Relaxed structures: Im-3m Mo(110) on Fddd TiSi2(010)

11 cells of Mo(110) on 4 of TiSi2(010), with [1-15] along [30-1]; the film is strained by +4.9% and +0.5% in the plane and −2.1% along its normal. The learned potential PET-MAD placed the film on the substrate, for up to three pairs of terminations. DFT then relaxed up to 6 Å on each side of the interface, with the rest of the substrate held and the rest of the film rigid, and the same atoms of each slab alone.

The interface (Mo66Si48Ti24), relaxed in r2SCAN+rVV10:
138
Lattice="7.1659 4.2541 0 -4.7772 8.5082 0 0 0 38.4" pbc="T T F"
Si 1.184 6.37 7.339
Si 5.962 6.37 7.339
Si -1.204 10.623 7.339
Si 3.573 10.623 7.339
Ti -2.383 4.252 7.873
Ti 2.394 4.252 7.873
Ti -4.772 8.506 7.873
Ti 0.005 8.506 7.873
Si 1.194 2.13 8.615
Si -1.194 6.384 8.615
Si 3.583 6.384 8.615
Si 1.194 10.638 8.615
Si 0.002 4.255 9.018
Si 4.779 4.255 9.018
Si -2.387 8.509 9.018
Si 2.391 8.509 9.018
Ti 3.581 2.128 9.946
Ti 1.192 6.383 9.946
Ti 5.969 6.383 9.946
Ti 3.581 10.636 9.946
Si -0.001 0.001 10.629
Si -2.389 4.255 10.629
Si 2.388 4.255 10.629
Si -0.001 8.509 10.629
Si 1.191 2.126 11.186
Si -1.198 6.38 11.186
Si 3.579 6.38 11.186
Si 1.191 10.634 11.186
Ti 0 4.255 11.92
Ti 4.778 4.255 11.92
Ti -2.388 8.509 11.92
Ti 2.389 8.509 11.92
Si -1.194 2.127 12.644
Si 3.583 2.127 12.644
Si -3.583 6.381 12.644
Si 1.194 6.381 12.644
Si 0 0 13.265
Si -2.389 4.254 13.265
Si 2.389 4.254 13.265
Si 0 8.508 13.265
Ti 1.187 2.136 14.001
Ti -1.199 6.37 14.021
Ti 3.58 6.372 13.996
Ti 1.189 10.645 13.998
Si 4.786 4.261 14.718
Si -2.402 8.509 14.681
Si 2.372 8.488 14.656
Si -0.011 4.249 14.786
Si -1.177 2.146 15.313
Si 3.59 2.139 15.294
Si 1.176 6.332 15.322
Si 3.558 10.638 15.291
Ti -0.023 8.518 15.952
Ti 2.376 12.75 16.004
Ti 2.404 4.215 16.066
Ti 4.725 8.518 16.12
Si 3.688 6.247 16.615
Si 1.356 1.913 16.681
Si -1.398 6.594 16.693
Si 1.059 10.75 16.8
Si 2.141 8.609 17.114
Ti -1.071 2.41 17.996
Ti 1.22 6.232 18.046
Si -2.524 8.499 18.061
Ti 3.439 10.491 18.09
Ti -1.171 10.645 18.074
Si 4.46 4.532 18.221
Si 1.369 3.589 18.331
Si -1.233 4.998 18.399
Si 6.967 4.287 18.532
Si -0.017 8.401 18.491
Si 3.582 7.547 18.613
Mo 1.74 9.056 20.249
Mo 0.883 1.469 20.312
Mo 3.015 3.737 20.365
Mo 0.127 4.122 20.388
Mo 5.122 5.935 20.379
Mo -0.546 6.76 20.38
Mo -3.322 7.284 20.412
Mo -1.224 9.431 20.436
Mo 0.997 11.694 20.374
Mo 2.387 6.403 20.514
Mo 4.544 8.761 20.493
Mo 1.896 2.548 22.541
Mo 6.881 4.467 22.52
Mo 0.6 7.942 22.529
Mo 2.746 10.247 22.533
Mo -0.06 10.627 22.536
Mo -0.912 2.901 22.555
Mo 4.088 4.822 22.57
Mo 1.227 5.229 22.57
Mo -1.582 5.641 22.587
Mo 3.418 7.548 22.583
Mo -2.259 8.337 22.574
Mo 0.797 1.362 24.715
Mo 2.974 3.676 24.701
Mo 0.153 4.063 24.722
Mo 5.149 5.994 24.709
Mo 2.321 6.388 24.723
Mo -0.488 6.783 24.722
Mo -3.338 7.173 24.709
Mo 4.5 8.714 24.726
Mo 1.676 9.098 24.709
Mo -1.142 9.48 24.706
Mo 1.03 11.797 24.715
Mo 1.891 2.52 26.887
Mo -0.932 2.907 26.887
Mo 6.885 4.454 26.887
Mo 4.062 4.84 26.887
Mo 1.239 5.227 26.887
Mo -1.584 5.614 26.887
Mo 3.411 7.547 26.887
Mo 0.588 7.934 26.887
Mo -2.235 8.321 26.887
Mo 2.759 10.255 26.887
Mo -0.064 10.641 26.887
Mo 0.806 1.36 29.094
Mo 2.978 3.68 29.094
Mo 0.155 4.067 29.094
Mo 5.149 6.001 29.094
Mo 2.326 6.388 29.094
Mo -0.497 6.774 29.094
Mo -3.319 7.161 29.094
Mo 4.498 8.708 29.094
Mo 1.675 9.095 29.094
Mo -1.148 9.481 29.094
Mo 1.024 11.802 29.094
Mo 1.893 2.522 31.136
Mo -0.93 2.908 31.136
Mo 6.887 4.455 31.136
Mo 4.064 4.842 31.136
Mo 1.242 5.229 31.136
Mo -1.581 5.615 31.136
Mo 3.413 7.549 31.136
Mo 0.59 7.936 31.136
Mo -2.233 8.323 31.136
Mo 2.762 10.256 31.136
Mo -0.061 10.643 31.136

The strained slab of Im-3m Mo(110) alone (Mo66), relaxed in r2SCAN+rVV10:
66
Lattice="7.1659 4.2541 0 -4.7772 8.5082 0 0 0 24" pbc="T T F"
Mo 0.735 1.309 6.679
Mo 2.906 3.629 6.679
Mo 0.083 4.016 6.679
Mo 5.078 5.95 6.679
Mo 2.255 6.336 6.679
Mo -0.568 6.723 6.679
Mo -3.391 7.11 6.679
Mo 4.426 8.657 6.679
Mo 1.603 9.043 6.679
Mo -1.22 9.43 6.679
Mo 0.952 11.751 6.679
Mo 1.82 2.469 8.715
Mo -1.003 2.856 8.715
Mo 6.815 4.403 8.715
Mo 3.992 4.79 8.715
Mo 1.169 5.176 8.715
Mo -1.654 5.563 8.715
Mo 3.34 7.497 8.715
Mo 0.517 7.883 8.715
Mo -2.306 8.27 8.715
Mo 2.689 10.204 8.715
Mo -0.134 10.591 8.715
Mo 0.734 1.309 10.899
Mo 2.906 3.629 10.899
Mo 0.083 4.016 10.899
Mo 5.077 5.95 10.899
Mo 2.254 6.336 10.899
Mo -0.569 6.723 10.899
Mo -3.392 7.11 10.899
Mo 4.426 8.657 10.899
Mo 1.603 9.043 10.899
Mo -1.22 9.43 10.899
Mo 0.951 11.751 10.899
Mo 1.82 2.469 13.071
Mo -1.003 2.856 13.071
Mo 6.814 4.403 13.071
Mo 3.991 4.789 13.071
Mo 1.169 5.176 13.071
Mo -1.654 5.563 13.071
Mo 3.34 7.497 13.071
Mo 0.517 7.883 13.071
Mo -2.306 8.27 13.071
Mo 2.689 10.204 13.071
Mo -0.134 10.591 13.071
Mo 0.736 1.309 15.278
Mo 2.907 3.63 15.278
Mo 0.084 4.016 15.278
Mo 5.079 5.95 15.278
Mo 2.256 6.337 15.278
Mo -0.567 6.723 15.278
Mo -3.39 7.11 15.278
Mo 4.427 8.657 15.278
Mo 1.604 9.044 15.278
Mo -1.219 9.431 15.278
Mo 0.953 11.751 15.278
Mo 1.822 2.471 17.32
Mo -1.001 2.858 17.32
Mo 6.817 4.404 17.32
Mo 3.994 4.791 17.32
Mo 1.171 5.178 17.32
Mo -1.652 5.565 17.32
Mo 3.342 7.498 17.32
Mo 0.52 7.885 17.32
Mo -2.303 8.272 17.32
Mo 2.691 10.205 17.32
Mo -0.132 10.592 17.32
